Relaxed surfaces of Ba5NbSc2O9Br2 (P4mm)

Miller indices refer to the conventional cell with roughly a = 5.9 Å, c = 19.5 Å. A slab's termination, or an adsorbate's site, needn't be the most stable one. Unless it was free, the lattice is the bulk crystal's, which may come from another functional.

A (001) slab (10 Ba, 4 Br, 2 Nb, 18 O and 4 Sc atoms, net moment 2 μB), relaxed in r2SCAN+rVV10 with the first 18 atoms held:
38
Lattice="5.9098 0 0 0 5.9098 0 0 0 32.9093" pbc="T T F"
Ba 0 0 13.033
Ba 2.955 2.955 13.084
O 2.955 0 13.252
O 0 2.955 13.252
O 0 0 15.72
O 2.955 2.955 15.658
Ba 2.955 0 15.876
Ba 0 2.955 15.876
Nb 0 0 17.714
Sc 2.955 2.955 17.739
O 1.424 1.424 17.76
O 4.486 1.424 17.76
O 1.424 4.486 17.76
O 4.486 4.486 17.76
O 0 0 19.746
Ba 2.955 0 19.784
Ba 0 2.955 19.784
O 2.955 2.955 19.837
Br 2.955 0 7.892
Br 0 2.955 7.892
Ba 0 0 9.266
Ba 2.955 2.955 9.288
O 1.473 1.473 10.991
O 4.437 1.473 10.991
O 1.473 4.437 10.991
O 4.437 4.437 10.991
Sc 2.955 0 11.29
Sc 0 2.955 11.29
Sc 0 0 21.712
Nb 2.955 2.955 21.87
O 1.471 1.471 21.977
O 4.438 1.471 21.977
O 1.471 4.438 21.977
O 4.438 4.438 21.977
Ba 2.955 0 23.688
Ba 0 2.955 23.688
Br 2.955 2.955 24.997
Br 0 0 25.1

A (111) slab (30 Ba, 12 Br, 6 Nb, 54 O and 12 Sc atoms, net moment 2.7 μB), relaxed in r2SCAN+rVV10 with the first 44 atoms held:
114
Lattice="8.3577 0 0 4.1788 19.8887 0 0 0 28.9684" pbc="T T F"
Sc 8.358 5.316 12.205
Nb 4.179 5.464 12.237
O 2.084 5.565 12.259
O 6.274 5.565 12.259
O 6.268 16.492 12.47
O 10.447 16.492 12.47
Br 4.179 8.469 12.883
Br 8.358 8.537 12.897
Ba 6.268 19.057 13.021
Ba 10.447 19.057 13.021
O 8.358 1.026 13.343
O 4.179 0.995 13.491
Ba 4.179 12.179 13.68
Ba 8.358 12.153 13.675
Ba 2.089 2.99 13.842
Ba 6.268 2.99 13.842
O 6.274 13.827 14.034
O 10.441 13.827 14.034
O 4.179 5.125 14.307
O 8.358 5.127 14.296
Ba 8.358 15.839 14.467
Ba 4.179 15.889 14.477
Ba 2.089 6.819 14.665
Ba 6.268 6.819 14.665
O 4.179 18.405 15.018
O 8.358 18.466 15.031
Nb 4.179 0.526 15.45
Br 6.268 10.381 15.431
Br 10.447 10.381 15.431
O 2.165 0.571 15.46
O 6.193 0.571 15.46
Sc 8.358 0.551 15.455
O 4.179 2.513 15.877
O 8.358 2.603 15.896
O 4.179 13.387 16.083
O 8.358 13.389 16.071
Sc 6.268 13.701 16.144
Sc 10.447 13.701 16.144
Sc 4.179 4.438 16.291
Nb 8.358 4.586 16.322
O 2.095 4.687 16.344
O 6.263 4.687 16.344
O 6.268 15.614 16.555
O 10.447 15.614 16.555
O 4.179 15.325 7.981
O 8.358 15.322 7.976
Sc 6.272 15.723 8.168
Sc 10.443 15.723 8.168
Ba 2.178 0.082 9.024
Ba 6.18 0.082 9.024
O 6.265 17.453 8.952
O 10.45 17.453 8.952
O 4.179 2.012 9.427
Ba 4.179 13.16 9.43
Ba 8.358 13.16 9.438
O 8.358 1.88 9.458
Ba 2.14 3.768 9.925
Ba 6.217 3.768 9.925
O 6.266 14.655 9.893
O 10.45 14.655 9.893
O 8.358 6.133 10.324
O 4.179 6.18 10.434
Ba 2.014 7.646 10.393
Ba 6.343 7.646 10.393
Ba 4.179 16.803 10.496
Ba 8.358 16.816 10.512
O 8.358 19.341 10.892
O 4.179 19.375 10.955
Br 6.259 11.258 11.186
Br 10.457 11.258 11.186
Sc 4.179 1.426 11.387
Nb 8.358 1.398 11.365
O 2.025 1.476 11.4
O 6.333 1.476 11.4
O 8.358 3.401 11.771
O 4.179 3.54 11.863
O 4.179 14.244 11.939
O 8.358 14.243 11.953
Sc 6.267 14.566 12.06
Sc 10.449 14.566 12.06
Br 8.358 7.455 17.027
Ba 6.276 18.139 17.041
Ba 10.44 18.139 17.041
Br 4.179 7.472 17.056
O 4.179 0.176 17.422
O 8.358 0.148 17.492
Ba 2.035 2.088 17.89
Ba 6.323 2.088 17.89
Ba 4.179 11.281 17.981
Ba 8.358 11.334 17.999
O 6.249 13.127 18.123
O 10.467 13.127 18.123
O 4.179 4.233 18.447
Ba 4.179 14.975 18.409
Ba 8.358 15.026 18.425
O 8.358 4.221 18.454
O 8.358 17.529 18.688
O 4.179 17.611 18.848
Ba 2.061 6.093 19.146
Ba 6.297 6.093 19.146
Sc 8.358 19.4 19.323
Nb 4.179 19.496 19.293
O 6.164 19.518 19.406
O 10.551 19.518 19.406
Br 2.074 9.454 19.639
Br 6.284 9.454 19.639
O 4.179 1.654 19.828
O 8.358 1.552 19.856
Nb 4.179 3.452 20.181
Sc 8.358 3.456 20.289
O 2.218 3.62 20.283
O 6.14 3.62 20.283
Br 4.179 5.792 21.608
Br 8.358 5.838 21.624

A (111) slab (30 Ba, 12 Br, 6 Nb, 54 O and 12 Sc atoms, net moment 2.7 μB), relaxed in r2SCAN+rVV10 with the first 40 atoms held:
114
Lattice="8.3577 0 0 4.1788 19.8887 0 0 0 27.9088" pbc="T T F"
O 8.358 1.026 11.838
O 4.179 0.995 11.986
Ba 4.179 12.179 12.175
Ba 8.358 12.153 12.169
Ba 2.089 2.99 12.337
Ba 6.268 2.99 12.337
O 6.274 13.827 12.529
O 10.441 13.827 12.529
O 4.179 5.125 12.801
O 8.358 5.127 12.791
Ba 8.358 15.839 12.961
Ba 4.179 15.889 12.972
Ba 2.089 6.819 13.16
Ba 6.268 6.819 13.16
O 4.179 18.405 13.513
O 8.358 18.466 13.526
Nb 4.179 0.526 13.945
Br 6.268 10.381 13.925
Br 10.447 10.381 13.925
O 2.165 0.571 13.954
O 6.193 0.571 13.954
Sc 8.358 0.551 13.95
O 4.179 2.513 14.372
O 8.358 2.603 14.391
O 4.179 13.387 14.578
O 8.358 13.389 14.566
Sc 6.268 13.701 14.639
Sc 10.447 13.701 14.639
Sc 4.179 4.438 14.785
Nb 8.358 4.586 14.817
O 2.095 4.687 14.839
O 6.263 4.687 14.839
O 6.268 15.614 15.05
O 10.447 15.614 15.05
Br 8.358 7.591 15.463
Br 4.179 7.659 15.478
Ba 6.268 18.179 15.601
Ba 10.447 18.179 15.601
O 4.179 0.148 15.923
O 8.358 0.117 16.071
Ba 4.179 13.322 7.94
Ba 8.358 13.392 7.942
O 8.358 2.032 8.1
Ba 1.992 3.615 8.476
Ba 6.365 3.615 8.476
O 6.243 14.764 8.461
O 10.472 14.764 8.461
O 8.358 6.011 8.75
Ba 2.022 7.524 8.829
Ba 6.335 7.524 8.829
O 4.179 6.105 8.925
Ba 4.179 16.75 9.029
Ba 8.358 16.818 9.045
Br 6.28 11.339 9.564
Br 10.435 11.339 9.564
O 4.179 19.211 9.654
Nb 8.358 1.222 9.797
O 8.358 19.088 9.843
O 2.037 1.423 9.945
O 6.321 1.423 9.945
Sc 4.179 1.154 9.952
O 4.179 3.447 10.304
O 8.358 3.372 10.371
O 4.179 14.241 10.425
O 8.358 14.288 10.433
Sc 6.261 14.551 10.532
Sc 10.455 14.551 10.532
Nb 4.179 5.35 10.696
Sc 8.358 5.284 10.7
O 2.097 5.493 10.715
O 6.261 5.493 10.715
O 6.224 16.483 10.902
O 10.491 16.483 10.902
Br 4.179 8.429 11.203
Br 8.358 8.497 11.205
Ba 6.226 19.03 11.586
Ba 10.49 19.03 11.586
Ba 1.995 2.12 16.412
Ba 6.363 2.12 16.412
Ba 4.179 11.174 16.449
Ba 8.358 11.203 16.449
O 6.269 12.903 16.583
O 10.447 12.903 16.583
O 8.358 4.323 16.925
O 4.179 4.445 16.908
Ba 4.179 14.993 16.962
Ba 8.358 15.011 17.054
O 4.179 17.622 17.51
Ba 2.085 6.222 17.598
Ba 6.273 6.222 17.598
Sc 8.358 19.674 17.888
O 6.221 19.568 17.97
O 10.495 19.568 17.97
O 8.358 17.65 18.08
Nb 4.179 19.625 18.129
O 8.358 1.7 18.33
O 4.179 1.787 18.251
Br 2.073 9.578 18.33
Br 6.284 9.578 18.33
O 4.179 12.707 18.597
O 8.358 12.764 18.591
Sc 6.253 13.005 18.595
Sc 10.462 13.005 18.595
Nb 4.179 3.623 18.678
O 6.232 14.954 18.672
O 10.483 14.954 18.672
Sc 8.358 3.618 18.775
O 2.207 3.744 18.758
O 6.151 3.744 18.758
Ba 6.183 17.279 19.466
Ba 10.532 17.279 19.466
O 4.179 18.912 19.851
Br 4.179 6.078 19.991
Br 8.358 5.988 20.074

A (110) slab (30 Ba, 12 Br, 6 Nb, 54 O and 12 Sc atoms, net moment 4.4 μB), relaxed in r2SCAN+rVV10 with the first 38 atoms held:
114
Lattice="8.3577 0 0 0 19.4447 0 0 0 26.3227" pbc="T T F"
O 0 1.177 12.079
O 4.179 1.239 12.079
Nb 4.179 3.232 12.079
Sc 0 3.258 12.079
O 2.165 3.279 12.079
O 6.193 3.279 12.079
O 4.179 5.264 12.079
O 0 5.356 12.079
Sc 4.179 7.234 12.079
Nb 0 7.385 12.079
O 2.095 7.488 12.079
O 6.263 7.488 12.079
Br 0 10.459 12.079
Br 4.179 10.528 12.079
Ba 4.179 14.227 12.079
Ba 0 14.253 12.079
O 2.095 15.939 12.079
O 6.262 15.939 12.079
Ba 0 18.048 12.079
Ba 4.179 17.996 12.079
O 4.179 3.279 14.093
Ba 2.089 1.395 14.168
Ba 6.268 1.395 14.168
O 0 3.279 14.244
Ba 2.089 5.303 14.168
Ba 6.268 5.303 14.168
O 0 7.488 14.174
O 4.179 7.488 14.163
Ba 2.089 9.22 14.168
Ba 6.268 9.22 14.168
Br 2.089 12.863 14.168
Br 6.268 12.863 14.168
O 0 15.939 14.174
O 4.179 15.939 14.162
Sc 2.089 16.259 14.168
Sc 6.268 16.259 14.168
O 2.089 18.215 14.168
O 6.268 18.215 14.168
Br 0 9.944 7.354
Br 4.179 10.241 7.528
Ba 0 14.476 7.703
Ba 4.179 14.459 7.726
O 2.082 15.938 7.917
O 6.276 15.938 7.917
O 1.98 3.2 8.034
O 6.378 3.2 8.034
O 0 5.198 7.998
O 4.179 5.233 8.038
Sc 0 7.148 7.977
Nb 4.179 7.099 8.027
O 2.206 7.334 8.013
O 6.152 7.334 8.013
Ba 0 18.109 8.047
Ba 4.179 18.124 8.016
Sc 4.179 3.099 8.077
Nb 0 3.173 8.137
O 0 1.225 8.199
O 4.179 1.11 8.327
Ba 2.095 9.342 9.779
Ba 6.263 9.342 9.779
Br 2.067 12.931 9.778
Br 6.29 12.931 9.778
O 0 7.469 9.939
O 0 15.921 9.933
O 4.179 15.923 9.943
O 2.071 18.185 9.916
O 6.287 18.185 9.916
O 0 3.314 10.007
Ba 2.059 5.285 10.01
Ba 6.298 5.285 10.01
O 4.179 7.625 9.979
Sc 2.087 16.212 9.962
Sc 6.271 16.212 9.962
Ba 2.098 1.35 10.054
Ba 6.26 1.35 10.054
O 4.179 3.302 10.09
O 2.023 3.314 16.231
O 6.334 3.314 16.231
O 4.179 5.416 16.211
Ba 0 18.015 16.197
Ba 4.179 18.024 16.184
O 4.179 1.217 16.309
O 0 1.284 16.276
Nb 0 3.245 16.261
Sc 4.179 3.245 16.251
O 0 5.294 16.3
Sc 0 7.293 16.291
O 2.095 7.444 16.275
Nb 4.179 7.362 16.252
O 6.263 7.444 16.275
Br 0 10.434 16.318
Br 4.179 10.369 16.328
O 2.09 15.878 16.273
O 6.268 15.878 16.273
Ba 0 14.152 16.512
Ba 4.179 14.161 16.512
O 2.088 18.371 17.863
O 6.269 18.371 17.863
O 4.179 7.7 18.15
Ba 2.167 1.387 18.193
Ba 6.191 1.387 18.193
O 0 3.296 18.227
Ba 2.137 5.247 18.166
Ba 6.22 5.247 18.166
Sc 2.092 16.461 18.197
Sc 6.266 16.461 18.197
O 4.179 3.401 18.285
O 0 7.69 18.293
O 0 16.13 18.285
O 4.179 16.125 18.294
Ba 2.038 9.185 18.53
Ba 6.319 9.185 18.53
Br 2.092 12.647 18.637
Br 6.265 12.647 18.637

A (211) slab (40 Ba, 16 Br, 8 Nb, 72 O and 16 Sc atoms, net moment 4 μB), relaxed in r2SCAN+rVV10 with the first 57 atoms held:
152
Lattice="13.2146 0 0 -5.2858 19.6235 0 0 0 26.1766" pbc="T T F"
Br -2.643 9.903 11.228
O 1.984 4.452 11.296
O 8.595 4.453 11.304
Ba 7.929 19.131 11.307
O 1.321 19.347 11.278
Br 3.964 7.589 11.542
O -0.666 13.004 11.471
O 5.945 13.005 11.478
Sc 1.321 17.285 11.558
Ba 10.572 6.238 11.726
O 1.321 15.206 11.841
Ba 7.929 15.259 11.834
Sc 3.964 4.224 12
Nb 1.321 13.196 12.114
O -3.28 17.344 12.144
Ba 10.572 2.503 12.234
O 3.375 17.357 12.239
O 3.964 2.286 12.263
Ba 7.929 11.377 12.361
Br 1.321 10.15 12.528
O -0.666 4.63 12.609
O 5.945 4.631 12.617
Ba -1.321 19.309 12.617
O 5.286 19.464 12.596
O -3.302 13.182 12.777
O 3.309 13.183 12.784
Br 7.929 7.767 12.852
Nb 5.286 17.488 12.864
Ba 1.321 6.39 13.039
Ba -1.321 15.437 13.143
O 5.286 15.475 13.138
Sc 7.929 4.402 13.309
Sc 5.286 13.524 13.403
Ba 1.321 2.63 13.55
O 7.196 17.528 13.501
O 7.929 2.464 13.573
O 0.637 17.541 13.596
Ba -1.321 11.555 13.671
Br 5.286 10.259 13.847
O 1.321 0.08 13.897
O 3.309 4.809 13.923
O 9.913 4.808 13.915
Ba 2.643 19.487 13.926
O 0.659 13.361 14.097
O 7.263 13.36 14.09
Br -1.321 7.945 14.161
Sc -3.964 17.641 14.177
Ba 5.286 6.594 14.345
O -3.964 15.562 14.459
Ba 2.643 15.614 14.452
Sc 11.893 4.58 14.619
Nb 9.25 13.552 14.733
O 4.649 17.7 14.763
O 11.893 2.642 14.882
Ba 5.286 2.859 14.852
O -1.91 17.713 14.858
Ba 2.643 11.733 14.98
Br 2.434 10.055 7.842
O 1.883 14.061 7.856
Ba -3.72 14.897 8.113
Sc 5.477 3.522 8.315
Ba 9.096 10.905 8.404
Sc 2.814 12.634 8.39
Ba 11.949 1.997 8.533
O -1.872 16.731 8.505
Br 9.346 6.871 8.647
O 4.764 17.015 8.551
O 5.14 1.704 8.792
O 0.811 3.705 8.838
O 7.271 4.043 8.792
Ba 0.039 18.777 8.84
Ba 2.377 5.623 8.904
O -2.165 12.461 8.919
O 6.948 14.935 8.893
O 4.699 12.909 9.022
Sc 6.558 17.222 9.038
O 6.623 19.208 9.081
Ba 0.069 15.025 9.323
Sc 9.214 3.924 9.506
Nb 6.542 13.251 9.525
Ba -0.165 10.963 9.621
O -4.49 16.965 9.609
O 1.768 17.024 9.632
O 9.394 1.996 9.721
Ba 2.638 2.077 9.769
Br 6.586 9.608 9.777
O 4.542 4.354 9.874
Ba 3.899 19.005 9.892
O 11.21 4.142 10.006
Br 0.014 7.465 10.048
O -2.53 19.12 10.088
O 8.435 12.812 10.155
Ba 3.792 15.417 10.17
Nb -2.633 17.223 10.211
Ba 6.628 6.119 10.331
O 1.92 12.538 10.298
O -2.715 15.049 10.516
Sc -0.029 4.019 10.691
Sc -2.63 13.139 10.781
O -0.774 17.147 10.997
O -0.065 2.077 11.092
Ba 6.662 2.228 11.053
Ba 4.047 11.059 11.05
O 6 17.125 11.052
Ba 11.847 0.174 15.021
O 5.339 0.2 15.154
O 0.691 4.989 15.17
O 7.175 4.968 15.173
Br 9.248 10.55 15.196
O -1.987 13.527 15.256
O 4.624 13.455 15.387
Br 2.586 8.18 15.501
Nb 0.041 17.796 15.523
O -0.059 15.819 15.683
Ba 6.612 15.628 15.804
Sc 2.637 4.785 15.952
O 2.483 2.823 16.071
O 1.949 17.888 16.091
Ba 9.289 6.689 16.151
Sc 0.025 13.868 16.214
Ba 9.267 3.058 16.264
O -4.555 17.739 16.324
Ba 2.733 0.294 16.365
O 11.439 5.109 16.539
O 8.689 13.449 16.538
O 9.075 0.348 16.555
Br 0.007 10.803 16.558
Ba 6.531 11.808 16.582
O 2.064 13.735 16.596
Sc 4.006 17.979 16.631
O 4.585 5.347 16.673
O 3.973 15.93 16.885
O 6.591 2.743 17.036
Ba -0.15 7.031 16.999
Ba -2.409 15.966 17.04
Sc 6.59 4.713 17.089
Br 6.512 8.28 17.087
Nb 3.936 14.059 17.213
O -0.675 18.225 17.246
Ba 0.12 3.369 17.349
O 5.941 17.944 17.507
O 0.191 0.705 17.623
Ba 6.659 0.393 17.65
O 8.336 5.044 17.719
O 1.821 5.564 17.708
Nb 7.687 18.54 17.711
Ba -2.571 12.1 17.811
O -1.08 13.963 17.809
O 5.634 13.791 17.887
Br 3.739 11.012 18.005
Ba 3.712 7.065 18.243
Br 10.647 8.748 18.494

A (212) slab (50 Ba, 20 Br, 10 Nb, 90 O and 20 Sc atoms, net moment 8 μB), relaxed in r2SCAN+rVV10 with the first 108 atoms held:
190
Lattice="13.2146 0 0 2.6429 20.1504 0 0 0 31.59" pbc="T T F"
O 1.91 0.47 12.201
Br 11.893 13.178 12.195
O 8.566 0.495 12.294
O 3.964 2.677 12.311
Ba 10.572 2.467 12.368
Sc 1.321 7.234 12.442
Sc 2.643 16.637 12.624
Br 5.286 10.857 12.826
Sc 3.964 0.669 12.857
Ba 7.929 5.557 12.897
O 1.321 5.346 12.955
O 3.302 7.717 13.001
O 9.905 7.715 12.993
Ba 9.25 14.719 13.146
Ba 11.893 9.516 13.19
O 4.62 16.564 13.327
O 11.231 16.566 13.334
O 12.578 0.804 13.43
O 6.607 18.795 13.407
Ba 13.215 18.846 13.393
O 6.018 0.829 13.523
Br 2.643 13.458 13.489
Ba 1.321 2.814 13.643
O 7.929 2.964 13.602
Sc 5.286 7.58 13.717
Nb 6.607 16.837 13.939
Nb 7.929 1.041 14.125
Br 9.25 11.204 14.101
O 5.286 5.693 14.23
Ba 11.893 5.854 14.186
O 7.27 8.061 14.265
O 13.881 8.063 14.272
Ba 13.215 15.066 14.421
Ba 2.643 9.888 14.459
O 8.595 16.912 14.606
O 15.199 16.91 14.599
Br 6.607 13.871 14.746
Ba 3.964 19.193 14.668
O 10.572 19.23 14.658
O 3.28 1.188 14.844
O 9.839 1.163 14.752
Ba 5.286 3.16 14.918
O 11.893 3.371 14.861
Sc 9.25 7.927 14.992
Sc 10.572 17.33 15.175
Sc 11.893 1.362 15.407
Ba 2.643 6.251 15.448
Br 13.215 11.551 15.376
O 9.25 6.039 15.505
O 4.619 8.409 15.544
O 11.231 8.411 15.551
Ba 6.607 10.21 15.741
Ba 3.964 15.413 15.696
O 5.945 17.259 15.884
O 12.549 17.257 15.877
Ba 7.929 19.539 15.944
O 7.292 1.497 15.981
Br 10.572 14.151 16.039
O 14.536 19.488 15.957
O 0.732 1.522 16.073
Ba 9.25 3.507 16.193
O 2.643 3.658 16.152
Sc 13.215 8.274 16.267
Nb 14.536 17.531 16.49
Nb 2.643 1.734 16.675
Ba 6.607 6.548 16.736
Br 3.964 11.897 16.652
O 13.215 6.386 16.78
O 1.984 8.754 16.815
O 8.595 8.756 16.823
Ba 10.572 10.581 17.009
Ba 7.929 15.759 16.971
O 9.913 17.603 17.149
O 3.309 17.605 17.156
O 5.286 19.924 17.208
Ba 11.893 19.886 17.219
O 4.553 1.856 17.302
Br 14.536 14.564 17.296
O 11.209 1.881 17.394
O 6.607 4.064 17.411
Ba 13.215 3.854 17.469
Sc 3.964 8.62 17.542
Sc 5.286 18.023 17.725
Br 7.929 12.244 17.927
Sc 6.607 2.056 17.957
Ba 10.572 6.944 17.998
O 3.964 6.733 18.055
O 5.945 9.104 18.101
O 12.548 9.102 18.094
Ba 11.893 16.106 18.246
Ba 14.536 10.903 18.291
O 7.263 17.951 18.428
O 13.874 17.952 18.434
O 6.607 0.031 18.508
Ba 13.215 0.082 18.494
O 2.006 2.19 18.531
O 8.661 2.215 18.623
Br 5.286 14.844 18.589
Ba 3.964 4.2 18.744
O 10.572 4.351 18.703
Sc 7.929 8.967 18.817
Nb 9.25 18.224 19.04
Nb 10.572 2.427 19.226
Br 11.893 12.59 19.202
O 7.929 7.079 19.331
Ba 1.321 7.241 19.287
O 3.309 9.45 19.373
O 9.913 9.448 19.366
O 1.303 6.449 7.83
Sc 2.832 6.016 8.826
Ba 13.107 8.004 8.959
O 4.743 6.813 9.125
Ba 9.345 4.553 9.286
O 11.315 6.161 9.367
O 2.621 4.225 9.646
O 12.819 15.748 9.769
Ba 14.646 17.854 9.778
Ba 2.72 1.777 9.931
O 3.39 19.822 9.893
O 9.126 2.148 10.118
Sc 6.494 6.474 10.066
Br 10.574 9.814 10.101
Sc 9.36 0.262 10.432
Ba 13.322 4.817 10.362
O 8.476 6.872 10.385
O 2.069 7.014 10.477
Ba 14.5 14.034 10.495
Ba 3.937 8.802 10.561
O 6.576 4.647 10.674
O 3.189 15.834 10.831
O 11.316 0.097 10.929
O 11.974 18.238 10.929
O 4.541 0.044 11.002
O 10.096 16.023 11.01
Ba 5.273 18.308 11.043
Ba 6.524 2.15 11.125
O 13.31 2.283 11.129
Sc 10.606 6.861 11.114
Nb 11.869 16.398 11.246
Br 14.472 10.459 11.266
Nb 13.226 0.417 11.504
Ba 5.163 14.426 11.636
O 12.572 7.291 11.719
O 5.93 7.458 11.707
O 10.412 4.986 11.81
Ba 3.931 5.127 11.768
Ba 8.005 9.108 11.845
O 2.621 18.523 12.13
Ba 9.15 18.494 12.081
O 13.806 16.249 12.166
O 7.099 16.069 12.273
Ba 4 0.427 19.7
O 10.462 0.418 19.686
Ba 5.137 11.349 19.724
Ba 2.605 16.228 19.729
O 4.608 18.167 19.739
O 12.499 2.551 19.797
O 11.172 18.276 19.801
O 5.905 2.536 19.854
Ba 7.96 4.6 20.004
O 1.076 4.713 19.954
Sc 11.732 9.093 19.953
Br 9.256 15.407 19.963
O 12.001 7.218 20.216
Sc 13.251 18.703 20.229
Sc 1.421 2.75 20.367
Ba 5.421 7.688 20.415
O 7.172 9.896 20.487
Br 2.499 13.009 20.541
O 1.333 0.725 20.887
O 9.932 3.004 20.936
O 5.267 5.016 20.939
O 15.262 18.704 20.894
O 3.337 2.924 21.046
Ba 8.975 11.455 20.97
Ba 8.023 1.039 21.087
Ba 11.913 4.829 21.096
Ba 6.47 16.657 21.055
O 8.538 18.663 21.149
Br 13.125 15.95 21.364
Nb 3.869 19.065 21.372
Nb 5.312 3.176 21.536
Br 6.702 13.431 21.995
O 5.78 19.043 22.089
O 5.228 1.228 22.198
O 6.989 3.295 22.262
Ba 10.507 17.308 22.293
Br 3.77 16.538 22.692
Sc 7.561 19.556 22.655
Br 8.571 18.239 24.68

A (210) slab (40 Ba, 16 Br, 8 Nb, 72 O and 16 Sc atoms, net moment 6 μB), relaxed in r2SCAN+rVV10 with the first 70 atoms held:
152
Lattice="13.2146 0 0 0 19.4447 0 0 0 26.3792" pbc="T T F"
O 7.929 1.229 11.205
Ba 1.321 1.397 11.205
Sc 7.929 3.185 11.205
Ba 1.321 5.192 11.205
Br 7.929 6.581 11.205
Br 1.321 8.986 11.205
Ba 7.929 10.224 11.205
Nb 1.321 12.06 11.205
O 1.321 14.089 11.205
Ba 7.929 14.142 11.205
Sc 1.321 16.187 11.205
Ba 7.929 18.05 11.205
O 1.321 18.268 11.205
O 9.935 16.166 11.794
O 3.309 3.506 11.868
O 9.913 3.506 11.86
O 3.309 11.957 11.868
O 9.913 11.957 11.861
O 3.375 16.166 11.89
O 11.893 1.229 12.527
Ba 5.286 1.448 12.527
Sc 11.893 3.185 12.527
Ba 5.286 5.218 12.527
Br 11.893 6.581 12.527
Br 5.286 8.917 12.527
Ba 11.893 10.224 12.527
Sc 5.286 12.211 12.527
Ba 11.893 14.142 12.527
O 5.286 14.18 12.527
Nb 5.286 16.212 12.527
Ba 11.893 18.05 12.527
O 5.286 18.206 12.527
O 0.659 3.506 13.193
O 7.262 3.506 13.186
O 0.659 11.957 13.193
O 7.263 11.957 13.186
O 7.196 16.166 13.164
O 0.637 16.166 13.259
O 2.643 1.229 13.848
Ba 9.25 1.397 13.848
Sc 2.643 3.185 13.848
Ba 9.25 5.192 13.848
Br 2.643 6.581 13.848
Br 9.25 8.986 13.848
Ba 2.643 10.224 13.848
Nb 9.25 12.06 13.848
Ba 2.643 14.142 13.848
O 9.25 14.089 13.848
Sc 9.25 16.187 13.848
Ba 2.643 18.05 13.848
O 9.25 18.268 13.848
O 4.649 16.166 14.437
O 4.627 3.506 14.503
O 11.238 3.506 14.511
O 4.627 11.957 14.504
O 11.238 11.957 14.511
O 11.304 16.166 14.533
O 6.607 1.229 15.17
Ba 0 1.448 15.17
Sc 6.607 3.185 15.17
Ba 0 5.218 15.17
Br 6.607 6.581 15.17
Br 0 8.917 15.17
Ba 6.607 10.224 15.17
Sc 0 12.211 15.17
Ba 6.607 14.142 15.17
O 0 14.18 15.17
Nb 0 16.212 15.17
Ba 6.607 18.05 15.17
O 0 18.206 15.17
Br 12.073 4.582 7.019
O 5.042 11.72 7.946
O 11.601 12.144 8.118
O 11.472 16.262 8.189
Br 6.75 8.681 8.402
Ba 13.085 10.41 8.392
O 6.301 14.338 8.415
Ba 6.741 5.211 8.52
Sc 0.171 3.031 8.703
Nb 6.548 12.443 8.67
Ba 13.049 14.228 8.737
O 6.222 18.155 8.66
Ba 6.528 1.235 8.76
Sc 6.774 16.283 8.752
Ba 0.033 18.038 8.754
O 12.984 1.175 8.92
O 1.962 3.353 9.339
O 8.578 3.606 9.284
O 8.412 12.138 9.316
O 2.029 16.132 9.266
O 1.897 11.739 9.419
O 8.621 16.243 9.357
Br 3.874 6.333 9.577
Ba 4.072 10.128 9.63
Br 10.626 8.894 9.685
Sc 10.49 12.297 9.727
Ba 10.482 5.226 9.83
Nb 10.565 16.272 9.823
Ba 3.783 14.158 9.921
Ba 3.856 18.049 9.937
Ba 10.567 1.391 10.019
Sc 3.912 3.16 9.96
O 10.619 14.24 9.992
O 4.172 1.22 10.062
O 10.636 18.235 10.073
O 5.926 3.558 10.412
O 12.476 3.601 10.403
O 5.935 11.912 10.539
O 5.888 16.123 10.596
O 12.502 16.176 10.636
O 12.551 11.955 10.653
O 8.607 3.567 15.714
O 1.955 3.554 15.757
O 2.057 11.96 15.81
O 1.928 16.099 15.787
O 8.563 16.087 15.805
O 8.612 11.925 16
O 10.385 1.117 16.251
O 3.783 18.222 16.421
Nb 4.007 12.274 16.489
Ba 10.563 14.237 16.467
Sc 4.081 16.289 16.473
Ba 10.603 18.092 16.49
Ba 4.001 1.518 16.615
Sc 10.603 3.077 16.611
Br 4.03 9.163 16.633
Ba 10.671 10.216 16.62
O 3.742 14.096 16.58
Br 10.458 6.804 16.68
Ba 3.943 5.074 16.845
O 12.571 3.403 17.015
O 6.025 16.097 17.01
O 12.672 16.109 17.027
O 6.111 3.456 17.125
O 12.655 11.831 17.087
O 5.848 11.952 17.065
O 1.423 1.079 17.301
Sc 1.272 3.017 17.648
Ba 1.191 14.174 17.617
Nb 7.99 16.252 17.605
O 7.931 18.137 17.551
Ba 1.415 18.158 17.64
Ba 7.956 1.406 17.656
Sc 7.675 12.307 17.731
O 7.892 14.165 17.721
Ba 8.004 5.002 17.872
Ba 1.318 10.184 17.862
Br 1.296 6.869 18.028
O 9.5 3.205 18.273
O 3.036 3.378 18.298
O 9.682 16.095 18.284
Br 8.984 10.729 19.355
